Relaxed surfaces of Mg3B17N14 (P-6m2)

Miller indices refer to the conventional cell with roughly a = 5.0 Å, c = 31.7 Å. A slab's termination, or an adsorbate's site, needn't be the most stable one. Unless it was free, the lattice is the bulk crystal's, which may come from another functional.

A (0001) slab (34 B, 6 Mg and 28 N atoms), relaxed in r2SCAN with the first 36 atoms held:
68
Lattice="5.0319 0 0 -2.5159 4.3577 0 0 0 43.4284" pbc="T T F"
N 1.258 0.726 14.042
N 3.774 0.726 14.042
B 0 1.453 14.042
B 2.516 1.453 14.042
N 0 2.905 14.042
N 2.516 2.905 14.042
B -1.258 3.631 14.042
B 1.258 3.631 14.042
B 1.258 0.726 17.487
B 3.774 0.726 17.487
N 0 1.453 17.486
N 2.516 1.453 17.487
B 0 2.905 17.486
B 2.516 2.905 17.487
N -1.258 3.631 17.486
N 1.258 3.631 17.486
Mg 0 0 21.667
Mg 2.516 1.453 21.666
Mg 0 2.905 21.668
B 1.677 0 23.435
B 3.355 0 23.435
B -0.839 1.453 23.435
B 0.839 1.453 23.435
B -1.677 2.905 23.435
B 1.677 2.905 23.435
Mg 0 0 25.202
Mg 2.516 1.453 25.203
Mg 0 2.905 25.201
B 1.258 0.726 29.383
B 3.774 0.726 29.383
N 0 1.453 29.384
N 2.516 1.453 29.382
B 0 2.905 29.384
B 2.516 2.905 29.383
N -1.258 3.631 29.384
N 1.258 3.631 29.384
N 1.258 0.726 7.157
N 3.774 0.726 7.157
B 0 1.453 7.159
B 2.516 1.453 7.159
N 0 2.905 7.157
N 2.516 2.905 7.157
B -1.258 3.631 7.159
B 1.258 3.631 7.159
B 1.258 0.726 10.6
B 3.774 0.726 10.6
N 0 1.453 10.6
N 2.516 1.453 10.6
B 0 2.905 10.6
B 2.516 2.905 10.6
N -1.258 3.631 10.6
N 1.258 3.631 10.6
N 1.258 0.726 32.828
N 3.774 0.726 32.828
B 0 1.453 32.828
B 2.516 1.453 32.828
N 0 2.905 32.828
N 2.516 2.905 32.828
B -1.258 3.631 32.828
B 1.258 3.631 32.828
B 1.258 0.726 36.269
B 3.774 0.726 36.269
N 0 1.453 36.271
N 2.516 1.453 36.271
B 0 2.905 36.269
B 2.516 2.905 36.269
N -1.258 3.631 36.271
N 1.258 3.631 36.271
